Relaxed surfaces of CaNb2O4 (Cmcm)

Miller indices refer to the conventional cell with roughly a = 3.4 Å, b = 9.8 Å, c = 10.5 Å. A slab's termination, or an adsorbate's site, needn't be the most stable one. Unless it was free, the lattice is the bulk crystal's, which may come from another functional.

A (001) slab (4 Ca, 8 Nb and 16 O atoms), relaxed in RPBE:
28
Lattice="3.3866 0 0 0 9.8743 0 0 0 25.4246" pbc="T T F"
O 1.69 0.512 7.664
Ca 3.383 8.895 7.737
O 1.69 7.337 8.472
O 3.383 2.566 9.201
Nb 1.69 1.153 9.463
Nb 3.383 6.413 9.574
O 3.383 0.018 10.048
O 1.69 4.987 10.377
Nb 1.69 8.424 10.625
Nb 3.383 3.841 10.723
O 1.69 2.309 11.193
O 3.383 7.24 11.453
Ca 3.383 1.106 12.592
O 3.383 4.313 12.663
O 1.69 9.25 12.741
Ca 1.69 6.043 12.812
O 1.69 2.303 13.952
O 3.383 7.246 14.212
Nb 1.69 8.778 14.682
Nb 3.383 3.487 14.779
O 3.383 0.05 15.027
O 1.69 4.955 15.356
Nb 1.69 1.476 15.831
Nb 3.383 6.09 15.941
O 1.69 7.504 16.204
O 3.383 2.4 16.932
Ca 1.69 3.958 17.667
O 3.383 5.449 17.741

A (001) slab with N added as an adsorbate (8 Ca, 1 N, 16 Nb and 32 O atoms), relaxed in RPBE with the first 36 atoms held:
57
Lattice="6.7733 0 0 0 9.8743 0 0 0 25.4246" pbc="T T F"
O 1.69 0.512 6.414
O 5.077 0.512 6.414
Ca 3.383 8.895 6.487
Ca 6.77 8.895 6.487
O 1.69 7.337 7.222
O 5.077 7.337 7.222
O 3.383 2.566 7.951
O 6.77 2.566 7.951
Nb 1.69 1.153 8.213
Nb 5.077 1.153 8.213
Nb 3.383 6.413 8.324
Nb 6.77 6.413 8.324
O 3.383 0.018 8.798
O 6.77 0.018 8.798
O 1.69 4.987 9.127
O 5.077 4.987 9.127
Nb 1.69 8.424 9.375
Nb 5.077 8.424 9.375
Nb 3.383 3.841 9.473
Nb 6.77 3.841 9.473
O 1.69 2.309 9.943
O 5.077 2.309 9.943
O 3.383 7.24 10.203
O 6.77 7.24 10.203
Ca 3.383 1.106 11.342
Ca 6.77 1.106 11.342
O 3.383 4.313 11.413
O 6.77 4.313 11.413
O 1.69 9.25 11.491
O 5.077 9.25 11.491
Ca 1.69 6.043 11.562
Ca 5.077 6.043 11.562
O 1.69 2.303 12.702
O 5.077 2.303 12.702
O 3.383 7.246 12.962
O 6.77 7.246 12.962
Nb 0.023 3.639 13.344
Nb 3.357 3.639 13.344
Nb 1.69 8.553 13.429
Nb 5.077 8.623 13.378
O 1.69 4.803 13.898
O 0.033 9.815 13.925
O 3.347 9.815 13.924
O 5.077 4.691 14.026
Nb 5.076 1.072 14.402
Nb 3.385 5.938 14.719
Nb 6.769 5.938 14.72
Nb 1.69 1.005 14.924
O 1.691 7.225 14.96
O 5.077 7.194 14.975
O 3.413 2.475 15.077
O 6.74 2.474 15.077
Ca 5.077 3.668 16.308
O 0.05 5.072 16.442
O 3.331 5.072 16.442
Ca 1.69 3.491 16.632
N 1.69 0.96 16.675

A (001) slab with N added as an adsorbate (8 Ca, 1 N, 16 Nb and 32 O atoms), relaxed in RPBE with the first 36 atoms held:
57
Lattice="6.7733 0 0 0 9.8743 0 0 0 25.4246" pbc="T T F"
O 1.69 0.512 6.414
O 5.077 0.512 6.414
Ca 3.383 8.895 6.487
Ca 6.77 8.895 6.487
O 1.69 7.337 7.222
O 5.077 7.337 7.222
O 3.383 2.566 7.951
O 6.77 2.566 7.951
Nb 1.69 1.153 8.213
Nb 5.077 1.153 8.213
Nb 3.383 6.413 8.324
Nb 6.77 6.413 8.324
O 3.383 0.018 8.798
O 6.77 0.018 8.798
O 1.69 4.987 9.127
O 5.077 4.987 9.127
Nb 1.69 8.424 9.375
Nb 5.077 8.424 9.375
Nb 3.383 3.841 9.473
Nb 6.77 3.841 9.473
O 1.69 2.309 9.943
O 5.077 2.309 9.943
O 3.383 7.24 10.203
O 6.77 7.24 10.203
Ca 3.383 1.106 11.342
Ca 6.77 1.106 11.342
O 3.383 4.313 11.413
O 6.77 4.313 11.413
O 1.69 9.25 11.491
O 5.077 9.25 11.491
Ca 1.69 6.043 11.562
Ca 5.077 6.043 11.562
O 1.69 2.303 12.702
O 5.077 2.303 12.702
O 3.383 7.246 12.962
O 6.77 7.246 12.962
Nb 5.076 8.753 13.383
Nb 3.401 3.48 13.49
Nb 6.752 3.48 13.49
O 3.478 0.116 13.6
O 6.674 0.116 13.599
Nb 1.689 8.773 13.639
O 5.076 4.935 13.956
O 1.69 4.804 14.175
Nb 5.076 1.474 14.546
Nb 1.689 1.538 14.698
Nb 3.394 6.049 14.687
Nb 6.759 6.049 14.688
O 1.69 7.178 14.923
O 5.076 7.464 14.93
N 1.689 9.639 15.348
O 0.035 2.507 15.645
O 3.343 2.507 15.645
Ca 5.076 3.906 16.412
Ca 1.689 4.057 16.526
O 3.445 5.433 16.498
O 6.708 5.433 16.498

A (001) slab (8 Ca, 16 Nb and 32 O atoms), relaxed in RPBE with the first 36 atoms held:
56
Lattice="6.7733 0 0 0 9.8743 0 0 0 25.4246" pbc="T T F"
O 1.69 0.512 6.414
O 5.077 0.512 6.414
Ca 3.383 8.895 6.487
Ca 6.77 8.895 6.487
O 1.69 7.337 7.222
O 5.077 7.337 7.222
O 3.383 2.566 7.951
O 6.77 2.566 7.951
Nb 1.69 1.153 8.213
Nb 5.077 1.153 8.213
Nb 3.383 6.413 8.324
Nb 6.77 6.413 8.324
O 3.383 0.018 8.798
O 6.77 0.018 8.798
O 1.69 4.987 9.127
O 5.077 4.987 9.127
Nb 1.69 8.424 9.375
Nb 5.077 8.424 9.375
Nb 3.383 3.841 9.473
Nb 6.77 3.841 9.473
O 1.69 2.309 9.943
O 5.077 2.309 9.943
O 3.383 7.24 10.203
O 6.77 7.24 10.203
Ca 3.383 1.106 11.342
Ca 6.77 1.106 11.342
O 3.383 4.313 11.413
O 6.77 4.313 11.413
O 1.69 9.25 11.491
O 5.077 9.25 11.491
Ca 1.69 6.043 11.562
Ca 5.077 6.043 11.562
O 1.69 2.303 12.702
O 5.077 2.303 12.702
O 3.383 7.246 12.962
O 6.77 7.246 12.962
Nb 1.69 8.778 13.433
Nb 5.077 8.779 13.433
Nb 3.384 3.488 13.528
Nb 6.77 3.488 13.528
O 3.383 0.051 13.773
O 6.77 0.05 13.774
O 1.69 4.955 14.101
O 5.077 4.955 14.102
Nb 1.69 1.477 14.582
Nb 5.076 1.478 14.582
Nb 3.384 6.088 14.687
Nb 6.77 6.088 14.687
O 1.691 7.501 14.952
O 5.077 7.501 14.952
O 3.383 2.402 15.682
O 6.77 2.401 15.682
Ca 1.69 3.959 16.416
Ca 5.077 3.96 16.418
O 3.383 5.448 16.487
O 6.771 5.448 16.488
